Relaxed surfaces of Y2WO6 (P212121)

Miller indices refer to the conventional cell with roughly a = 5.2 Å, b = 8.6 Å, c = 20.8 Å. A slab's termination, or an adsorbate's site, needn't be the most stable one. Unless it was free, the lattice is the bulk crystal's, which may come from another functional.

A (010) slab (96 O, 16 W and 32 Y atoms), relaxed in r2SCAN with the first 72 atoms held:
144
Lattice="5.231 0 0 0 20.8069 0 0 0 32.4225" pbc="T T F"
Y 2.659 6.255 11.94
Y 2.408 11.819 11.967
O 1.183 4.612 12.506
O 4.695 18.755 12.497
O 4.589 2.769 12.579
O 1.259 20.474 12.564
O 1.119 10.352 13.031
O 3.704 13.331 12.983
O 1.679 15.542 13.021
O 3.55 7.915 13.129
Y 3.079 17.367 13.173
Y 2.838 1.356 13.329
O 1.192 13.085 13.599
O 1.085 7.882 13.652
O 3.584 10.445 13.675
O 3.9 5.209 13.823
W 0.074 3.932 13.871
W 0.353 19.623 13.905
W 2.263 9.22 14.227
W 2.541 14.336 14.261
O 3.946 15.612 14.309
O 4.263 0.042 14.457
O 1.423 2.682 14.534
O 1.531 18.285 14.481
Y 5.008 11.76 14.804
Y 4.768 6.963 14.96
O 4.297 18.318 15.003
O 4.142 2.928 15.15
O 0.936 5.138 15.111
O 1.496 20.755 15.102
O 3.152 8.352 15.636
O 1.357 10.07 15.569
O 3.258 13.173 15.554
O 1.432 15.015 15.627
Y 0.208 1.415 16.166
Y 2.572 4.149 16.23
Y 5.188 16.658 16.193
Y 2.823 19.392 16.256
O 4.048 5.792 16.796
O 0.536 12.455 16.787
O 0.642 7.634 16.868
O 3.972 10.737 16.854
O 4.112 0.052 17.321
O 3.552 15.669 17.311
O 1.527 17.879 17.273
O 1.681 2.489 17.419
Y 2.152 13.844 17.463
Y 2.393 9.047 17.619
O 4.146 2.522 17.942
O 4.039 18.125 17.889
O 1.647 20.765 17.965
O 1.331 5.194 18.113
W 5.157 6.471 18.161
W 4.878 11.587 18.195
W 2.968 1.184 18.517
O 1.285 15.598 18.599
W 2.69 16.875 18.551
O 0.968 10.362 18.747
O 3.808 7.722 18.824
O 3.7 12.925 18.771
Y 0.223 19.451 19.094
Y 0.463 3.44 19.25
O 0.934 12.892 19.293
O 4.295 5.265 19.401
O 1.089 7.476 19.44
O 3.735 10.455 19.392
O 1.973 18.038 19.844
O 3.874 0.333 19.859
O 2.079 2.052 19.926
O 3.799 16.195 19.917
Y 5.023 8.988 20.456
Y 0.043 14.552 20.483
O 3.703 0.484 7.994
O 4.6 5.885 7.963
Y 2.728 19.39 8.019
O 0.431 12.509 8.14
O 1.234 7.649 8.276
O 3.819 10.6 8.279
O 3.112 15.694 8.558
Y 3.176 4.406 8.757
O 1.407 17.933 8.825
O 1.863 2.642 8.884
Y 1.876 13.931 9.051
O 4.319 2.714 9.305
W 0.216 6.634 9.376
Y 2.507 9.12 9.351
W 4.79 11.595 9.425
O 3.901 18.31 9.374
O 1.728 20.658 9.422
W 3.068 1.262 9.577
O 1.479 5.293 9.831
W 2.626 16.863 9.918
O 4.124 7.792 10.048
O 0.862 10.386 10.039
O 3.501 12.839 9.994
O 1.254 15.554 10.28
O 4.209 5.274 10.527
Y 0.359 19.326 10.548
O 4.196 0.389 10.719
Y 0.587 3.262 10.731
O 0.776 12.877 10.748
O 1.328 7.678 10.877
O 3.658 10.4 10.867
O 3.821 16.212 11.239
O 2.232 1.933 11.29
O 1.933 17.959 11.351
Y 5.052 9.021 11.891
Y 0.025 14.62 11.969
Y 2.641 6.187 20.453
Y 2.437 11.786 20.532
O 4.548 2.848 21.071
O 4.847 18.874 21.133
O 1.205 4.595 21.184
O 3.943 13.129 21.546
O 1.043 10.407 21.556
O 3.391 7.93 21.674
Y 3.202 17.545 21.692
O 1.58 20.418 21.703
Y 2.974 1.481 21.875
O 1.593 15.533 21.895
O 3.87 5.253 22.142
O 0.886 7.968 22.429
O 3.478 10.421 22.383
O 1.509 13.015 22.374
W 0.011 3.944 22.504
O 4.094 15.514 22.592
W 0.452 19.545 22.846
O 4.344 0.149 23.001
O 1.286 2.497 23.049
W 2.174 9.212 22.998
W 2.832 14.173 23.047
Y 5.122 11.687 23.071
O 1.704 18.093 23.117
Y 4.491 6.876 23.371
O 4.478 18.165 23.538
O 4.022 2.874 23.597
Y 0.561 16.401 23.666
O 0.496 5.113 23.864
O 1.203 10.207 24.144
O 3.849 13.158 24.147
O 3.047 8.298 24.283
Y 0.113 1.417 24.404
O 1.087 20.323 24.429
O 1.984 14.921 24.46

A (012) slab (96 O, 16 W and 32 Y atoms), relaxed in r2SCAN:
144
Lattice="5.231 0 0 0 26.9701 0 0 0 29.1568" pbc="T T F"
O 4.084 3.27 7.828
O 4.169 17.159 7.835
O 3.732 14.518 7.949
O 1.853 19.812 8.249
Y 0.415 4.742 8.252
O 0.75 6.951 8.471
O 3.554 11.327 8.495
O 3.814 0.731 8.694
Y 5.127 18.931 8.746
Y 2.493 13.013 8.948
W 4.619 15.773 8.923
O 4.09 21.051 8.924
O 3.533 24.499 9.11
W 3.243 2.343 9.205
O 2.048 3.941 9.302
O 0.665 14.433 9.44
O 0.799 17.026 9.5
W 2.483 20.585 9.757
O 1.519 22.076 9.821
O 1.731 1.451 9.939
O 4.599 5.48 9.864
O 3.915 8.377 9.927
Y 4.769 10.518 9.973
Y 4.607 23.046 9.987
Y 2.73 26.163 10.006
W 0.165 7.291 10.16
O 3.628 15.758 10.428
O 3.625 18.924 10.39
O 1.097 8.911 10.47
O 0.847 24.821 10.49
O 4.205 2.796 10.655
O 1.167 11.993 10.728
O 1.147 19.497 10.752
O 3.542 12.738 10.891
Y 3.053 4.954 11.245
O 1.61 6.532 11.17
Y 2.142 17.43 11.216
O 3.458 21.363 11.492
Y 5.189 13.986 11.583
O 4.298 26.756 11.611
Y 0.511 1.621 11.88
O 4.383 6.901 11.993
Y 2.703 8.387 11.994
O 3.805 10.391 11.955
O 4.037 24.054 12.045
O 1.65 26.664 12.08
W 2.463 11.807 12.218
O 0.859 15.888 12.19
W 0.242 25.234 12.175
O 1.791 3.414 12.328
Y 4.752 19.677 12.269
O 1.489 10.396 12.89
O 3.717 17.687 12.93
O 1.429 13.192 12.994
O 1.304 24.082 13.156
O 0.984 18.162 13.305
Y 2.735 22.439 13.301
O 3.71 4.698 13.402
O 4.067 15.033 13.446
O 0.781 21.24 13.367
O 4.102 2.063 13.582
O 3.632 12.308 13.624
W 5.091 16.556 13.675
Y 3.117 26.965 13.722
O 1.692 7.503 13.814
O 5.058 25.99 13.926
W 2.663 3.29 14.027
Y 5.071 6.325 14.12
O 1.6 1.656 14.207
O 3.917 8.576 14.295
Y 5.022 10.57 14.305
O 3.806 20.294 14.302
O 1.191 4.271 14.855
Y 2.406 13.995 14.852
O 1.302 15.99 14.862
O 4.215 22.909 14.949
Y 2.455 18.24 15.037
W 0.047 21.275 15.13
O 2.443 25.545 15.231
O 4.308 17.062 15.343
Y 0.502 24.57 15.435
W 2.476 8.009 15.482
O 1.017 12.258 15.533
O 1.487 22.503 15.575
O 1.452 9.532 15.711
O 3.396 3.325 15.79
O 1.095 19.867 15.755
Y 0.119 2.127 15.856
O 3.6 6.404 15.852
O 3.92 0.484 16.001
O 1.101 6.878 16.227
O 4.045 11.373 16.163
O 4.105 14.17 16.267
O 4.406 21.152 16.829
Y 2.136 4.889 16.888
W 5.078 12.759 16.939
O 3.474 8.678 16.966
W 2.858 26.301 16.982
O 1.421 0.512 17.112
O 4.265 24.871 17.077
O 1.19 14.175 17.202
Y 0.087 16.178 17.163
O 1.768 17.664 17.164
Y 3.126 22.944 17.277
O 1.683 24.78 17.546
Y 2.574 10.579 17.573
O 0.843 3.203 17.665
Y 4.758 7.135 17.941
Y 0.437 19.611 17.912
O 4.226 18.034 17.987
O 0.926 11.828 18.266
O 3.762 5.069 18.405
O 3.782 12.572 18.429
O 1.59 21.769 18.502
O 1.013 8.808 18.729
O 3.712 15.655 18.687
O 3.462 26.715 18.666
O 1.009 5.641 18.766
W 2.781 17.275 18.997
Y 1.992 1.519 19.17
Y 2.153 14.047 19.184
O 1.3 16.188 19.23
O 4.346 23.115 19.218
Y 0.114 25.373 19.151
O 4.134 2.49 19.336
O 1.984 19.085 19.293
W 5.099 3.981 19.4
O 3.415 7.539 19.657
O 3.28 10.133 19.717
O 4.664 20.624 19.855
O 0.918 0.067 20.047
W 0.628 22.223 19.952
O 1.475 3.515 20.233
W 2.003 8.792 20.234
Y 5.109 11.553 20.209
Y 2.512 5.635 20.411
O 1.199 23.834 20.463
O 0.938 13.238 20.662
O 3.365 17.614 20.686
O 4.469 4.753 20.908
Y 3.03 19.824 20.905
O 1.117 10.047 21.208
O 1.554 7.406 21.321
O 1.469 21.296 21.329

A (012) slab (144 O, 24 W and 48 Y atoms), relaxed in r2SCAN:
216
Lattice="5.231 0 0 0 26.9701 0 0 0 35.7761" pbc="T T F"
O 3.935 3.125 7.702
O 4.154 17.074 7.756
O 3.78 14.426 7.862
O 1.808 19.76 8.163
Y 0.251 4.576 8.262
O 3.602 11.276 8.408
O 3.757 0.549 8.602
Y 5.09 18.85 8.645
W 4.632 15.684 8.838
O 4.047 20.978 8.85
Y 2.55 12.935 8.95
O 3.448 24.377 9.01
W 3.158 2.154 9.088
O 1.854 3.658 9.176
O 1.362 6.371 9.215
O 4.317 8.225 9.184
O 0.72 14.391 9.361
O 0.804 16.982 9.388
O 4.338 5.498 9.709
W 2.439 20.51 9.678
Y 4.847 10.458 9.846
O 1.477 22.001 9.779
O 1.684 1.231 9.874
Y 4.541 22.962 9.915
Y 2.632 26.011 9.96
W 0.06 7.203 10.254
O 3.622 15.677 10.326
O 3.604 18.856 10.304
O 4.16 2.706 10.462
O 0.738 24.72 10.466
O 1.228 11.928 10.649
O 0.991 8.762 10.704
O 1.126 19.415 10.678
Y 2.622 5.028 10.907
O 3.664 12.66 10.865
Y 2.146 17.336 11.077
O 3.42 21.279 11.428
O 3.523 10.157 11.527
Y 0.143 13.824 11.5
O 4.166 26.684 11.548
O 4.048 7.042 11.748
Y 0.4 1.557 11.761
O 1.263 6.432 11.888
O 3.856 24.019 11.942
O 1.499 26.567 12.05
O 1.703 3.341 12.099
O 0.829 15.85 12.055
W 0.091 25.175 12.128
W 2.637 11.708 12.22
Y 4.724 19.581 12.179
Y 2.407 8.407 12.359
O 3.717 17.548 12.848
O 1.439 10.483 12.945
O 1.763 13.279 12.871
O 3.734 4.596 12.965
O 1.106 23.989 13.126
O 0.969 18.094 13.244
Y 2.595 22.383 13.161
O 0.68 21.157 13.311
O 4.039 1.967 13.444
O 4.24 14.815 13.415
O 3.814 11.919 13.592
W 5.12 16.446 13.572
Y 5.182 6.19 13.712
Y 2.958 26.937 13.653
W 2.634 3.348 13.764
O 4.874 25.924 13.892
O 1.52 1.712 14.052
O 3.723 20.119 14.225
O 1.296 7.942 14.266
O 3.785 8.675 14.269
O 1.336 4.485 14.558
Y 0.223 10.149 14.697
Y 2.6 13.98 14.823
O 1.348 15.974 14.767
O 4.053 22.776 14.806
Y 2.478 18.19 14.904
W 5.131 21.168 15.061
O 4.208 16.794 15.245
O 2.202 25.514 15.169
O 3.59 6.311 15.361
O 1.152 12.299 15.361
Y 0.269 24.466 15.382
O 3.424 3.34 15.513
Y 5.194 1.963 15.624
O 1.299 22.42 15.56
W 2.724 7.967 15.706
O 0.998 19.775 15.675
O 3.622 0.47 15.959
O 1.877 9.619 16.153
O 4.477 11.161 16.412
O 4.194 13.966 16.52
O 1.467 6.924 16.669
Y 2.408 4.867 16.786
O 4.254 21.07 16.752
W 2.548 26.279 16.897
O 1.069 0.338 17.009
W 0.264 12.643 16.955
O 1.451 14.269 17.006
Y 0.187 16.096 16.982
O 3.978 24.759 16.976
O 3.932 8.371 17.116
O 1.818 17.612 17.114
O 0.663 3.395 17.175
Y 2.821 22.822 17.251
O 1.438 24.676 17.492
O 4.24 18.023 17.709
Y 3.067 10.382 17.917
Y 0.452 19.642 17.859
O 1.624 12.001 18.067
O 4.054 5.348 18.284
Y 0.205 7.203 18.525
O 3.278 26.629 18.601
O 4.433 12.412 18.662
O 1.317 21.654 18.66
O 3.684 2.716 18.767
O 1.362 5.265 18.8
Y 2.802 13.929 18.794
O 4.067 15.755 18.77
W 2.88 17.382 18.821
W 5.163 3.746 18.879
O 1.638 8.954 19.024
Y 5.023 25.158 18.99
O 4.082 23.101 19.107
O 1.579 16.058 19.256
O 1.861 18.863 19.364
O 4.493 20.405 19.623
O 1.007 2.585 19.817
O 3.613 10.25 20.101
W 0.109 22.057 20.07
Y 2.578 1.091 20.152
O 3.915 7.604 20.216
O 0.808 26.684 20.263
Y 2.884 5.558 20.394
O 3.767 17.725 20.415
O 0.975 23.714 20.415
O 1.593 13.23 20.531
O 4.818 4.511 20.607
W 2.515 8.856 20.715
Y 5.094 11.834 20.872
O 1.437 7.249 20.97
O 3.963 14.051 21.009
Y 5.215 16.044 20.953
Y 2.839 19.875 21.079
O 3.952 25.539 21.218
O 1.17 21.349 21.507
O 3.912 22.083 21.51
O 1.107 9.905 21.551
O 4.135 1.342 21.724
O 2.258 4.1 21.884
W 0.019 26.677 22.012
Y 0.342 3.087 22.123
Y 2.567 23.835 22.064
W 2.504 13.578 22.204
O 1.199 18.105 22.184
O 1.423 1.087 22.332
O 1.625 15.209 22.361
O 3.295 8.868 22.466
O 3.585 11.93 22.532
O 3.721 6.035 22.65
Y 5.211 7.642 22.615
O 4.055 19.541 22.831
O 1.118 25.428 22.811
O 1.102 12.476 22.928
O 4.378 16.745 22.906
Y 5.022 21.618 23.417
W 2.706 4.85 23.648
Y 2.109 10.444 23.597
W 0.022 18.316 23.556
O 4.114 3.457 23.726
O 3.444 14.175 23.721
O 4.318 26.683 23.677
O 1.241 6.005 23.834
O 3.878 23.592 23.888
Y 3.015 1.498 24.015
O 1.433 22.982 24.028
O 1.551 3.34 24.228
O 0.908 19.867 24.249
O 0.805 8.746 24.348
Y 2.759 16.201 24.276
Y 4.762 12.688 24.699
O 1.049 17.364 24.911
Y 0.007 24.996 24.869
O 3.742 10.609 25.099
O 3.843 18.097 25.128
O 3.607 21.262 25.072
O 1.544 0.348 25.314
O 3.353 5.304 25.31
O 1.006 14.347 25.45
O 0.988 11.168 25.472
W 2.675 22.822 25.522
Y 0.016 4.013 25.816
O 4.299 1.823 25.902
Y 1.925 7.062 25.861
Y 2.232 19.567 25.93
O 4.092 8.024 25.997
W 5.055 9.515 26.098
O 1.723 24.526 26.067
O 3.42 13.042 26.388
O 3.335 15.634 26.416
O 1.702 21.8 26.592
O 3.978 23.653 26.561
O 4.469 26.366 26.6
W 0.542 0.9 26.688
O 0.832 5.648 26.766
Y 5.166 17.089 26.826
O 1.432 9.046 26.926
W 2.017 14.341 26.938
Y 2.474 11.175 27.131
O 1.141 2.505 27.174
O 0.987 18.748 27.368
Y 2.867 25.449 27.514
O 4.424 10.265 27.613
O 1.164 15.598 27.914
O 1.539 12.95 28.02
O 1.319 26.9 28.074

A (110) slab (144 O, 24 W and 48 Y atoms), relaxed in r2SCAN with the first 96 atoms held:
216
Lattice="10.0488 0 0 0 20.8069 0 0 0 30.5451" pbc="T T F"
Y 9.27 13.844 11.992
Y 9.011 9.047 12.116
O 1.252 10.07 12.299
O 6.799 10.455 12.339
O 1.163 15.015 12.333
O 7.347 12.925 12.633
O 7.246 7.722 12.698
O 6.499 5.265 12.812
O 2.101 2.682 12.895
Y 5.219 8.988 12.885
Y 0.055 4.149 12.993
O 2.09 18.285 13.014
O 3.03 7.882 13.065
Y 5.066 14.552 13.086
O 3.02 13.085 13.184
Y 9.95 19.392 13.193
O 8.67 15.669 13.266
O 7.823 2.522 13.445
O 3.543 10.352 13.417
O 7.924 18.125 13.381
O 8.371 0.052 13.739
O 3.958 4.612 13.746
O 0.26 8.352 13.797
W 1.926 9.22 13.771
O 3.869 20.474 13.78
O 8.842 10.737 13.863
W 7.225 11.587 13.939
O 0.275 13.173 13.93
O 3.259 15.542 13.9
O 8.852 5.792 13.958
W 1.752 14.336 13.991
Y 6.159 19.451 13.962
Y 5.9 3.44 14.086
W 7.109 6.471 14.194
O 5.412 7.476 14.522
O 5.618 12.892 14.466
Y 2.393 1.356 14.73
O 6.066 10.362 14.779
O 0.16 2.928 14.896
Y 2.401 17.367 15.017
O 4.481 2.052 15.114
Y 3.781 11.819 15.072
O 6.028 15.598 15.127
O 4.607 18.038 15.066
O 0.205 18.318 15.104
O 1.71 10.445 15.186
O 0.98 15.612 15.166
Y 8.774 16.658 15.245
Y 3.673 6.255 15.3
O 0.688 0.042 15.359
O 1.418 5.209 15.379
O 6.419 5.194 15.419
O 2.193 7.915 15.442
O 7.965 12.455 15.431
Y 8.666 1.415 15.474
Y 10.045 6.963 15.528
O 7.84 7.634 15.479
O 2.238 13.331 15.649
Y 0.005 11.76 15.815
O 6.38 20.765 15.766
O 7.034 17.879 16.023
O 6.829 2.489 16.079
W 5.338 16.875 16.351
Y 6.547 13.844 16.459
W 5.222 1.184 16.606
O 2.123 2.769 16.615
W 0.646 3.932 16.554
O 9.187 5.138 16.645
Y 6.288 9.047 16.583
O 3.594 16.195 16.587
O 3.604 0.333 16.682
O 2.138 18.755 16.748
O 8.578 10.07 16.765
O 4.076 10.455 16.806
O 8.489 15.015 16.8
W 0.472 19.623 16.774
O 4.624 12.925 17.1
O 8.904 20.755 17.128
O 4.523 7.722 17.164
O 3.776 5.265 17.279
O 9.427 2.682 17.361
Y 2.496 8.988 17.352
Y 7.381 4.149 17.459
O 0.307 7.882 17.531
O 9.416 18.285 17.48
Y 2.343 14.552 17.553
O 0.297 13.085 17.651
O 5.947 15.669 17.733
Y 7.227 19.392 17.66
O 5.201 18.125 17.848
O 5.1 2.522 17.912
O 5.648 0.052 18.206
O 1.235 4.612 18.212
O 1.146 20.474 18.246
Y 3.436 19.451 18.429
Y 3.177 3.44 18.553
O 3.883 9.811 7.678
O 9.698 10.624 7.862
Y 1.644 9.424 8.034
O 9.697 13.275 8.223
O 10.033 7.904 8.326
O 5.835 7.909 8.426
O 3.348 14.159 8.445
O 8.902 5.357 8.524
Y 8.068 9.065 8.578
O 6.02 13.349 8.894
Y 7.904 14.459 8.859
O 6.312 10.305 8.999
O 5.784 15.867 9.02
W 4.733 9.147 9.136
W 9.9 11.829 9.342
O 2.915 8.4 9.397
O 1.635 11.099 9.35
O 1.403 5.828 9.499
W 4.631 14.467 9.535
W 9.815 6.51 9.666
Y 8.374 3.674 9.818
O 6.33 4.055 9.976
O 8.104 7.647 10.138
O 8.292 12.841 10.165
O 8.91 10.436 10.255
O 7.458 1.661 10.36
Y 5.261 2.093 10.456
O 3.047 2.966 10.484
O 4.377 10.497 10.59
Y 6.356 11.752 10.597
O 8.647 15.554 10.577
Y 5.194 17.467 10.564
O 3.093 18.49 10.629
O 3.77 15.737 10.738
O 7.309 18.04 10.656
Y 6.431 6.242 10.826
O 4.954 7.964 10.888
O 0.709 12.656 10.861
O 3.573 0.275 10.964
Y 2.644 7.018 11.011
O 9.042 5.296 11.073
O 4.185 5.354 11.093
O 0.461 7.642 11.093
O 4.664 13.3 11.061
Y 1.494 1.491 11.19
O 9.379 0.047 11.428
Y 2.671 11.621 11.416
Y 1.82 16.859 11.363
O 9.629 2.595 11.463
O 9.844 17.687 11.636
W 8.09 16.924 11.871
O 6.303 16.111 12.011
W 8.061 1.134 12.095
W 3.341 4.077 12.062
O 6.402 0.389 12.186
O 1.824 5.156 12.185
W 3.287 19.741 12.193
O 4.835 2.814 12.302
O 4.921 18.78 12.299
O 1.65 20.737 12.655
O 0.748 10.334 17.89
O 7.526 8.377 18.246
O 7.611 13.218 18.243
W 9.16 9.338 18.352
O 6.044 10.792 18.359
O 0.573 15.56 18.36
O 6.143 5.708 18.534
W 4.386 11.537 18.45
W 9.105 14.48 18.483
W 4.356 6.521 18.674
O 2.603 7.283 18.909
Y 9.776 1.217 19.129
O 3.068 10.45 19.117
O 2.818 12.998 19.082
Y 0.578 6.455 19.182
Y 0.904 11.895 19.355
O 7.782 2.897 19.484
O 3.405 15.699 19.472
O 8.261 15.757 19.452
Y 9.803 17.422 19.534
O 1.937 18.046 19.452
O 8.874 10.678 19.581
O 1.689 2.253 19.684
Y 6.015 16.645 19.719
O 7.492 18.368 19.657
O 8.677 5.334 19.807
Y 6.091 1.349 19.948
O 5.138 7.636 19.889
O 9.354 8.087 19.916
O 8.07 0.094 19.956
O 3.799 5.151 19.968
Y 7.253 7.064 19.981
Y 7.186 12.497 20.089
O 9.4 13.37 20.061
O 4.989 12.065 20.186
O 3.536 0.033 20.29
O 4.155 2.438 20.38
O 4.343 18.051 20.407
O 6.116 14.459 20.569
Y 4.073 14.078 20.727
W 2.632 16.914 20.879
W 7.816 4.064 21.01
O 0.995 16.232 21.046
O 9.531 18.803 21.148
O 0.763 0.696 21.195
W 2.546 1.426 21.203
W 7.714 19.55 21.409
O 6.663 5.463 21.525
O 6.134 20.709 21.546
O 6.427 2.946 21.651
Y 4.542 4.055 21.686
O 3.544 15.76 22.021
Y 4.378 19.469 21.967
O 9.098 3.755 22.1
O 6.611 18.313 22.12
O 2.414 18.307 22.219
O 2.749 2.872 22.323
Y 0.754 19.828 22.511
O 2.749 0.221 22.683
O 8.563 20.215 22.867

A (101) slab (144 O, 24 W and 48 Y atoms), relaxed in r2SCAN:
216
Lattice="8.5799 0 0 0 21.4544 0 0 0 32.1814" pbc="T T F"
O 0.363 6.03 7.802
O 7 8.173 8.2
O 1.268 8.519 8.294
O 7.598 17.29 8.354
O 1.633 17.986 8.509
O 8.095 19.881 8.8
W 8.506 7.41 8.882
Y 1.923 4.708 8.981
O 0.929 11.787 9.121
Y 7.234 15.384 9.297
O 7.038 13.145 9.372
W 0.096 18.331 9.447
O 7.349 1.281 9.638
Y 5.3 7.469 9.638
O 0.399 3.439 9.85
O 4.15 13.951 9.849
O 1.503 0.894 9.915
Y 1.856 9.917 9.888
O 3.268 3.311 10.043
O 3.765 5.833 10
O 0.517 14.279 10.014
Y 3.227 17.967 9.983
O 5.86 4.027 10.067
O 7.103 6.591 10.06
O 0.957 6.063 10.207
Y 5.381 12.213 10.394
O 5.427 16.186 10.42
Y 6.697 20.803 10.367
W 8.579 12.516 10.473
O 0.339 8.527 10.635
W 0.14 1.777 10.725
O 3.385 8.469 10.73
O 8.245 16.703 10.684
O 1.503 18.751 10.877
O 7.219 11.274 10.997
O 2.796 16.179 10.994
Y 7.694 4.823 11.127
O 3.805 10.867 11.098
O 4.758 19.145 11.079
Y 3.274 1.356 11.154
W 4.498 4.33 11.162
O 5.849 8.861 11.205
O 7.639 19.068 11.152
W 4.153 14.918 11.388
O 1.065 11.152 11.541
O 5.197 0.128 11.801
Y 2.158 6.861 11.786
O 8.125 0.213 11.851
O 7.591 2.781 12.021
O 5.527 13.65 12.001
Y 0.899 15.385 11.956
Y 6.467 17.44 12.029
O 1.579 2.205 12.152
O 5.683 5.41 12.208
W 4.379 9.457 12.224
O 2.743 20.895 12.152
O 4.561 2.817 12.279
Y 7.867 9.465 12.338
O 0.054 13.341 12.312
O 2.81 14.013 12.295
O 3.154 5.081 12.553
Y 0.8 19.986 12.66
O 0.4 5.469 12.838
W 4.222 19.953 12.795
O 4.792 15.931 12.966
Y 6.364 1.498 13.248
O 3.884 7.93 13.175
O 5.786 10.178 13.206
Y 1.898 12.214 13.327
O 7.66 16.049 13.296
O 1.004 7.875 13.388
O 5.527 18.719 13.542
O 2.966 18.789 13.468
O 7.046 7.54 13.585
O 3.265 10.38 13.636
Y 2.052 3.527 13.849
Y 6.482 14.326 13.888
O 1.554 16.312 13.87
O 8.261 18.512 13.929
O 0.39 10.505 14.138
Y 4.985 6.222 14.21
O 4.664 21.021 14.241
W 8.368 6.476 14.272
O 7.373 0.016 14.589
Y 3.538 16.761 14.711
O 6.911 12.324 14.794
O 3.879 12.897 14.8
O 1.413 21.085 14.835
O 0.259 2.22 14.895
O 6.963 5.419 14.884
W 0.142 17.014 14.921
Y 2.016 8.988 14.976
O 3.255 2.154 15.13
O 5.855 2.769 15.081
Y 5.073 11.021 15.148
O 0.869 4.921 15.231
O 0.919 12.77 15.219
O 3.794 4.685 15.316
Y 6.5 19.605 15.35
O 5.226 15.08 15.556
W 8.25 11.391 15.714
O 8.061 15.394 15.721
O 0.362 7.38 15.838
W 0.171 0.612 15.854
O 3.191 7.365 15.931
Y 3.352 0.048 16.018
O 1.465 17.602 15.996
O 6.959 10.084 16.072
O 2.67 15.083 16.11
Y 7.642 3.665 16.163
O 5.755 7.565 16.185
W 4.461 3.101 16.328
O 4.652 17.787 16.344
O 7.48 17.802 16.25
O 3.771 9.773 16.461
W 3.96 13.776 16.467
O 0.936 10.087 16.626
Y 2.21 5.562 16.832
O 8.084 20.482 16.865
O 5.209 12.396 16.963
Y 0.783 14.146 17.033
O 5.159 20.245 16.95
O 1.565 0.943 17.101
O 7.545 1.558 17.052
Y 6.306 16.179 17.206
O 4.549 1.492 17.287
O 5.702 4.082 17.346
W 4.432 8.153 17.26
O 2.673 19.748 17.298
O 8.169 12.27 17.381
O 2.621 12.843 17.387
Y 7.828 8.406 17.47
O 3.083 3.697 17.592
O 0.374 4.146 17.941
W 4.078 18.691 17.91
O 4.68 14.662 18.043
Y 0.695 18.945 17.972
Y 6.341 0.186 18.332
O 3.971 6.654 18.252
O 5.844 8.855 18.312
Y 2.192 10.841 18.294
O 7.555 14.787 18.545
O 1.237 6.447 18.639
O 2.757 17.627 18.596
O 7.256 6.378 18.713
O 5.294 17.292 18.793
Y 2.074 2.214 18.933
O 3.37 9.118 18.886
Y 6.188 12.953 18.855
O 1.496 14.989 18.975
O 8.174 17.237 19.007
O 0.502 9.235 19.215
O 4.69 19.698 19.343
W 8.512 5.214 19.386
Y 5.09 5.181 19.522
O 7.444 20.086 19.629
Y 3.577 15.702 19.844
O 0.271 0.896 19.903
O 7.1 11.154 19.886
O 4.344 11.826 19.869
O 5.869 1.508 20.029
O 7.033 4.272 20.029
W 0.089 15.71 19.957
O 1.393 19.757 19.973
O 3.301 0.932 20.16
Y 2.177 7.727 20.153
Y 5.189 9.782 20.225
O 1.237 11.517 20.18
O 3.835 3.5 20.331
O 0.907 3.585 20.38
Y 6.448 18.306 20.395
O 5.355 14.015 20.641
W 8.443 10.249 20.794
Y 7.564 2.356 21.027
O 3.349 6.098 21.03
O 1.559 16.306 20.976
W 0.209 20.836 21.02
O 0.468 6.022 21.102
O 8.095 14.3 21.084
Y 3.404 20.344 21.055
O 7.086 8.987 21.187
O 2.93 13.893 21.184
O 5.793 6.416 21.305
W 4.43 1.936 21.456
O 3.955 8.464 21.497
O 4.629 16.639 21.546
O 7.675 16.698 21.451
W 4.289 12.651 21.708
Y 2.407 4.364 21.814
O 1.138 8.981 21.761
Y 1.091 12.954 21.788
O 5.247 19.104 21.975
O 7.558 0.402 22.138
O 2.813 18.576 22.122
O 1.57 21.14 22.114
Y 7.517 7.2 22.199
O 4.807 10.888 22.167
O 8.055 19.334 22.182
O 4.689 0.273 22.332
O 5.793 2.819 22.267
O 8.439 11.216 22.332
Y 6.146 15.25 22.293
O 3.059 2.431 22.543
Y 1.01 17.698 22.544
W 4.386 6.836 22.734
O 2.748 12.022 22.809
Y 2.944 9.783 22.884
O 5.219 13.38 23.06
Y 6.213 20.459 23.2
W 4.216 17.757 23.3
O 3.805 5.286 23.381
O 5.923 7.181 23.672
O 3.308 7.877 23.827
O 5.557 16.648 23.887
O 2.71 16.994 23.981
O 4.653 19.137 24.379
